Relaxed structures: Pm-3n V3Ge(110) on P63/mmc Ru(0001)

2 cells of V3Ge(110) on 10 of Ru(0001), with [001] along [1-100]; the film is strained by +0.9% and −1.2% in the plane and +0.1% along its normal. The learned potential PET-MAD placed the film on the substrate, for up to three pairs of terminations. DFT then relaxed up to 6 Å on each side of the interface, with the rest of the substrate held and the rest of the film rigid, and the same atoms of each slab alone.

The interface (16 Ge, 60 Ru and 48 V atoms), relaxed in r2SCAN+rVV10:
124
Lattice="0 4.6751 0 -13.4958 0 0 0 0 38.4" pbc="T T F"
Ru -10.796 1.557 6.906
Ru -8.097 1.557 6.906
Ru -5.397 1.557 6.906
Ru -2.698 1.557 6.906
Ru 0.001 1.557 6.906
Ru -12.145 3.895 6.906
Ru -9.446 3.895 6.906
Ru -6.747 3.895 6.906
Ru -4.048 3.895 6.906
Ru -1.349 3.895 6.906
Ru -12.146 0.779 8.958
Ru -9.447 0.779 8.958
Ru -6.748 0.779 8.958
Ru -4.049 0.779 8.958
Ru -1.349 0.779 8.958
Ru -10.796 3.117 8.958
Ru -8.097 3.117 8.958
Ru -5.398 3.117 8.958
Ru -2.699 3.117 8.958
Ru 0 3.117 8.958
Ru -10.797 1.557 11.11
Ru -8.098 1.557 11.11
Ru -5.399 1.557 11.11
Ru -2.7 1.557 11.11
Ru -0.001 1.557 11.11
Ru -12.147 3.895 11.11
Ru -9.448 3.895 11.11
Ru -6.749 3.895 11.11
Ru -4.049 3.895 11.11
Ru -1.35 3.895 11.11
Ru -12.134 0.795 13.183
Ru -9.418 0.782 13.243
Ru -1.39 0.774 13.206
Ru -10.758 3.111 13.206
Ru -2.73 3.119 13.243
Ru -0.014 3.133 13.183
Ru -4.084 0.776 13.306
Ru -8.064 3.114 13.306
Ru -6.735 0.762 13.355
Ru -5.413 3.1 13.355
Ru -0.052 1.541 15.188
Ru -12.096 3.879 15.188
Ru -10.781 1.596 15.293
Ru -2.643 1.578 15.332
Ru -9.505 3.916 15.332
Ru -1.368 3.933 15.293
Ru -8.134 1.538 15.47
Ru -4.015 3.875 15.47
Ru -5.402 1.549 15.595
Ru -6.746 3.886 15.595
Ru -12.222 0.696 17.156
Ru -13.422 3.034 17.156
Ru -3.637 0.729 17.527
Ru -9.688 0.757 17.547
Ru -8.513 3.067 17.527
Ru -2.46 3.094 17.547
Ru -7.043 0.738 17.827
Ru -5.106 3.075 17.829
Ru -1.1 0.798 18.175
Ru -11.049 3.137 18.176
V -5.168 0.83 19.236
V -6.983 3.168 19.236
V -11.749 0.863 19.328
V -0.402 3.199 19.328
V -9.349 1.958 19.941
V -2.803 4.296 19.941
V -2.761 1.969 19.974
V -9.391 4.306 19.975
V -6.91 0.81 20.813
V -0.143 0.84 20.791
V -5.242 3.148 20.813
V -12.009 3.178 20.79
Ge -11.08 0.817 21.742
Ge -4.409 0.81 21.726
Ge -7.742 3.147 21.726
Ge -1.072 3.155 21.742
V -8.577 0.812 22.512
V -1.888 0.811 22.479
V -10.263 3.148 22.478
V -3.574 3.149 22.512
V -12.827 1.984 23.355
V -6.075 1.984 23.378
V -12.821 4.321 23.355
V -6.077 4.322 23.379
V -10.273 0.814 24.187
V -3.534 0.817 24.193
V -8.617 3.155 24.194
V -1.878 3.152 24.188
Ge -7.762 0.816 25.019
Ge -1.014 0.816 25.019
Ge -11.137 3.151 25.017
Ge -4.389 3.151 25.017
V -11.987 0.813 25.857
V -5.239 0.813 25.857
V -6.912 3.155 25.859
V -0.164 3.155 25.859
V -9.45 1.985 26.683
V -2.703 1.985 26.683
V -9.45 4.321 26.682
V -2.703 4.321 26.682
V -6.909 0.814 27.531
V -0.161 0.814 27.531
V -11.992 3.153 27.527
V -5.244 3.153 27.527
Ge -11.152 0.815 28.338
Ge -4.405 0.815 28.338
Ge -7.75 3.152 28.34
Ge -1.002 3.152 28.34
V -8.699 0.815 29.169
V -1.951 0.815 29.169
V -10.204 3.153 29.17
V -3.457 3.153 29.17
V -12.827 1.986 30.008
V -6.079 1.986 30.008
V -12.825 4.324 30.006
V -6.077 4.324 30.006
V -10.374 0.82 30.866
V -3.626 0.82 30.866
V -8.531 3.155 30.865
V -1.784 3.155 30.865
Ge -7.815 0.816 31.553
Ge -1.067 0.816 31.553
Ge -11.093 3.157 31.554
Ge -4.345 3.157 31.554

The strained slab of Pm-3n V3Ge(110) alone (16 Ge and 48 V atoms), relaxed in r2SCAN+rVV10:
64
Lattice="0 4.6751 0 -13.4958 0 0 0 0 25.6" pbc="T T F"
V -11.79 0.813 6.661
V -5.042 0.813 6.661
V -7.117 3.153 6.661
V -0.369 3.153 6.661
V -9.453 1.988 7.508
V -2.705 1.988 7.508
V -9.454 4.324 7.513
V -2.706 4.324 7.513
V -6.858 0.818 8.017
V -0.11 0.818 8.017
V -12.048 3.154 8.016
V -5.3 3.154 8.016
Ge -11.17 0.818 9.113
Ge -4.422 0.818 9.113
Ge -7.736 3.155 9.113
Ge -0.988 3.155 9.113
V -8.644 0.817 9.888
V -1.896 0.817 9.888
V -10.262 3.155 9.887
V -3.514 3.155 9.887
V -12.827 1.986 10.735
V -6.079 1.986 10.735
V -12.827 4.324 10.736
V -6.079 4.324 10.736
V -10.284 0.817 11.553
V -3.537 0.817 11.553
V -8.62 3.155 11.554
V -1.872 3.155 11.554
Ge -7.765 0.818 12.391
Ge -1.017 0.818 12.391
Ge -11.14 3.153 12.39
Ge -4.392 3.153 12.39
V -11.99 0.815 13.229
V -5.242 0.815 13.229
V -6.914 3.157 13.231
V -0.167 3.157 13.231
V -9.453 1.987 14.055
V -2.705 1.987 14.055
V -9.453 4.323 14.054
V -2.705 4.323 14.054
V -6.912 0.817 14.903
V -0.164 0.817 14.903
V -11.995 3.155 14.899
V -5.247 3.155 14.899
Ge -11.155 0.817 15.711
Ge -4.407 0.817 15.711
Ge -7.753 3.154 15.712
Ge -1.005 3.154 15.712
V -8.702 0.817 16.541
V -1.954 0.817 16.541
V -10.207 3.155 16.542
V -3.459 3.155 16.542
V -12.829 1.988 17.38
V -6.081 1.988 17.38
V -12.828 4.326 17.379
V -6.08 4.326 17.379
V -10.377 0.822 18.238
V -3.629 0.822 18.238
V -8.534 3.157 18.238
V -1.786 3.157 18.238
Ge -7.818 0.818 18.925
Ge -1.07 0.818 18.925
Ge -11.095 3.159 18.926
Ge -4.347 3.159 18.926

The interface (16 Ge, 60 Ru and 48 V atoms), relaxed in r2SCAN+rVV10:
124
Lattice="0 4.6751 0 -13.4958 0 0 0 0 38.4" pbc="T T F"
Ru -10.796 1.557 6.698
Ru -8.097 1.557 6.698
Ru -5.397 1.557 6.698
Ru -2.698 1.557 6.698
Ru 0.001 1.557 6.698
Ru -12.145 3.895 6.698
Ru -9.446 3.895 6.698
Ru -6.747 3.895 6.698
Ru -4.048 3.895 6.698
Ru -1.349 3.895 6.698
Ru -12.146 0.779 8.751
Ru -9.447 0.779 8.751
Ru -6.748 0.779 8.751
Ru -4.049 0.779 8.751
Ru -1.349 0.779 8.751
Ru -10.796 3.117 8.751
Ru -8.097 3.117 8.751
Ru -5.398 3.117 8.751
Ru -2.699 3.117 8.751
Ru 0 3.117 8.751
Ru -10.797 1.557 10.902
Ru -8.098 1.557 10.902
Ru -5.399 1.557 10.902
Ru -2.7 1.557 10.902
Ru -0.001 1.557 10.902
Ru -12.147 3.895 10.902
Ru -9.448 3.895 10.902
Ru -6.749 3.895 10.902
Ru -4.049 3.895 10.902
Ru -1.35 3.895 10.902
Ru -12.15 0.787 13.038
Ru -9.459 0.787 13.025
Ru -6.737 0.786 13.045
Ru -10.8 3.123 13.033
Ru -8.099 3.128 13.033
Ru -4.042 0.77 13.065
Ru -1.366 0.777 13.064
Ru -5.387 3.121 13.051
Ru -2.712 3.116 13.078
Ru -0.008 3.131 13.054
Ru -10.785 1.589 15.146
Ru -8.126 1.558 15.103
Ru -5.373 1.574 15.149
Ru -0.009 1.586 15.14
Ru -12.132 3.9 15.14
Ru -9.488 3.915 15.141
Ru -6.737 3.889 15.145
Ru -2.739 1.58 15.199
Ru -1.372 3.864 15.18
Ru -4.043 3.871 15.252
Ru -6.774 0.848 17.148
Ru -12.133 0.794 17.192
Ru -1.4 0.779 17.209
Ru -8.174 3.096 17.158
Ru -9.453 0.81 17.311
Ru -13.472 3.11 17.286
Ru -4.099 0.712 17.369
Ru -5.41 3.031 17.355
Ru -10.86 3.096 17.389
Ru -2.814 3.024 17.765
Ge -6.953 4.071 19.041
Ge -13.428 0.245 19.167
V -7.873 1.746 19.328
V -9.537 3.936 19.322
V -2.695 0.266 19.366
V -0.97 2.541 19.392
V -10.973 1.228 19.52
V -5.185 1.042 19.955
V -4.819 3.326 19.98
V -11.921 3.248 20.171
V -2.665 2.333 20.977
V -9.338 2.192 21.183
V -7.865 4.541 21.201
V -1.143 4.593 21.224
Ge -6.809 2.199 21.821
Ge -0.198 2.278 21.92
Ge -10.35 4.541 21.858
Ge -3.598 4.652 21.881
V -11.151 2.208 22.678
V -4.371 2.286 22.681
V -6.048 4.546 22.697
V -12.808 4.609 22.708
V -8.632 1.044 23.538
V -8.59 3.368 23.543
V -1.882 1.104 23.57
V -1.898 3.444 23.559
V -12.836 2.245 24.371
V -6.088 2.245 24.371
V -11.167 4.585 24.369
V -4.42 4.585 24.369
Ge -10.315 2.248 25.209
Ge -3.567 2.248 25.209
Ge -6.942 4.583 25.207
Ge -0.194 4.583 25.207
V -7.792 2.245 26.047
V -1.044 2.245 26.047
V -9.464 4.587 26.048
V -2.716 4.587 26.048
V -12.004 1.083 26.858
V -5.256 1.083 26.858
V -12.002 3.413 26.859
V -5.255 3.413 26.859
V -9.449 2.248 27.721
V -2.701 2.248 27.721
V -7.768 4.586 27.744
V -1.02 4.586 27.744
Ge -6.935 2.248 28.499
Ge -0.187 2.248 28.499
Ge -10.33 4.586 28.492
Ge -3.582 4.586 28.492
V -11.258 2.249 29.392
V -4.51 2.249 29.392
V -12.782 4.586 29.527
V -6.034 4.586 29.527
V -8.645 1.094 30.13
V -1.897 1.094 30.13
V -8.649 3.405 30.125
V -1.901 3.405 30.125
V -12.866 2.249 30.97
V -6.118 2.249 30.97
V -10.953 4.589 31.01
V -4.205 4.589 31.01
Ge -10.332 2.25 31.778
Ge -3.584 2.25 31.778

The strained slab of Pm-3n V3Ge(110) alone (16 Ge and 48 V atoms), relaxed in r2SCAN+rVV10:
64
Lattice="0 4.6751 0 -13.4958 0 0 0 0 26.88" pbc="T T F"
Ge -6.873 4.587 6.84
Ge -0.125 4.585 6.84
V -7.473 2.249 7.607
V -0.725 2.248 7.607
V -9.437 4.585 7.685
V -2.689 4.581 7.685
V -11.995 1.115 8.51
V -5.247 1.115 8.511
V -11.994 3.382 8.51
V -5.246 3.382 8.51
V -9.405 2.248 9.104
V -2.657 2.249 9.104
V -7.867 4.586 9.214
V -1.119 4.586 9.214
Ge -6.971 2.248 10.14
Ge -0.223 2.248 10.14
Ge -10.313 4.586 10.143
Ge -3.565 4.587 10.143
V -11.193 2.249 10.904
V -4.445 2.249 10.903
V -12.829 4.585 10.94
V -6.081 4.586 10.941
V -8.65 1.084 11.778
V -1.902 1.084 11.778
V -8.65 3.413 11.778
V -1.902 3.413 11.778
V -12.865 2.247 12.602
V -6.117 2.247 12.602
V -11.196 4.586 12.601
V -4.448 4.586 12.601
Ge -10.343 2.25 13.44
Ge -3.595 2.25 13.44
Ge -6.971 4.585 13.439
Ge -0.223 4.585 13.439
V -7.821 2.247 14.278
V -1.073 2.247 14.278
V -9.493 4.589 14.28
V -2.745 4.589 14.28
V -12.032 1.085 15.09
V -5.284 1.085 15.09
V -12.031 3.415 15.09
V -5.283 3.415 15.09
V -9.478 2.25 15.952
V -2.73 2.25 15.952
V -7.797 4.588 15.976
V -1.049 4.588 15.976
Ge -6.964 2.25 16.731
Ge -0.216 2.25 16.731
Ge -10.359 4.588 16.723
Ge -3.611 4.588 16.723
V -11.287 2.251 17.623
V -4.539 2.251 17.623
V -12.811 4.588 17.759
V -6.063 4.588 17.759
V -8.674 1.096 18.361
V -1.926 1.096 18.361
V -8.678 3.407 18.357
V -1.93 3.407 18.357
V -12.895 2.251 19.201
V -6.147 2.251 19.201
V -10.982 4.591 19.242
V -4.234 4.591 19.242
Ge -10.361 2.252 20.009
Ge -3.613 2.252 20.009
